Monoclinic V10Os from first principles

V10Os was derived from V10Fe (C2/m; itself a constructed crystal) by replacing Fe by Os.

How was it computed?
We optimised the atoms and lattice with plane-wave r2SCAN in our DFT code, keeping the symmetry. For comparison we relaxed it with the hybrid HSE06 (our DFT code), PBEsol (our DFT code) and the machine-learned potential MACE-MPA-0.

Computing times, on virtual CPUs of a shared AMD EPYC server
Method | k-points | One run
r2SCAN (our DFT code) | 8×8×6 | 1.7 min on 1 CPU
PBEsol (our DFT code) | 8×8×6 | 85 s on 1 CPU
r2SCAN+rVV10 (our DFT code) | 8×8×6 | 73 s on 1 CPU
TM (VASP) | 8×8×6 | not given
HSE06 (our DFT code) | 8×8×6 | 61 s on 12 CPUs
MACE-MPA-0 | n/a | under 1 s on 1 CPU
One run is the wall time to compute the 11-atom cell from scratch, at fixed geometry with those k-points, plus any analysis of its bands, orbitals and charges, which differs between methods.

r2SCAN: This metal's shear constants change too much with the k-mesh or smearing to give. HSE06 tends to make a metal's bands too wide and its moments too large, so a GGA is often nearer to measurement. The density of states is a broadened average over interpolated bands, and can be 20% or more from the value at the Fermi level itself.

What does the calculation predict?
Property | r2SCAN | HSE06 | PBEsol | MACE-MPA-0
Formation energy (eV/atom) | −0.172 | −0.201 | −0.151 | −0.162
Volume per atom (Å³) | 13.24 | 13.04 | 12.96 | 13.48
Bulk modulus (GPa) | 216 | n/a | 220 | 216
Density of states within 0.4 eV of E_F (states/eV per atom) | 1.25 | 0.90 | 1.28 | n/a
Shear modulus (GPa) | n/a | n/a | 57 | 56
Debye temperature from elasticity (K) | n/a | n/a | 378 | 379
Highest phonon at Γ (cm⁻¹) | n/a | n/a | 291 | 277

It has no band gap in r2SCAN, and the states at the Fermi level are mainly V d. It has none in HSE06 either.

What is known of its stability?
At 0 K, PBEsol finds no imaginary vibration at the zone centre.

Where are the atoms?
The crystal is monoclinic (C2/m). Its primitive cell in extended XYZ format, in Å:
11
Lattice="6.1206 -2.1207 0.0353 6.1206 2.1207 0.0353 -3.2304 0 5.5931" pbc="T T T"
V -0.342 0 2.54
V 9.353 0 3.124
V -0.703 0 5.102
V 9.714 0 0.562
V 2.191 0 2.072
V 6.819 0 3.591
V 1.81 0 4.6
V 7.201 0 1.063
V 4.648 0 1.586
V 4.363 0 4.078
Os 0 0 0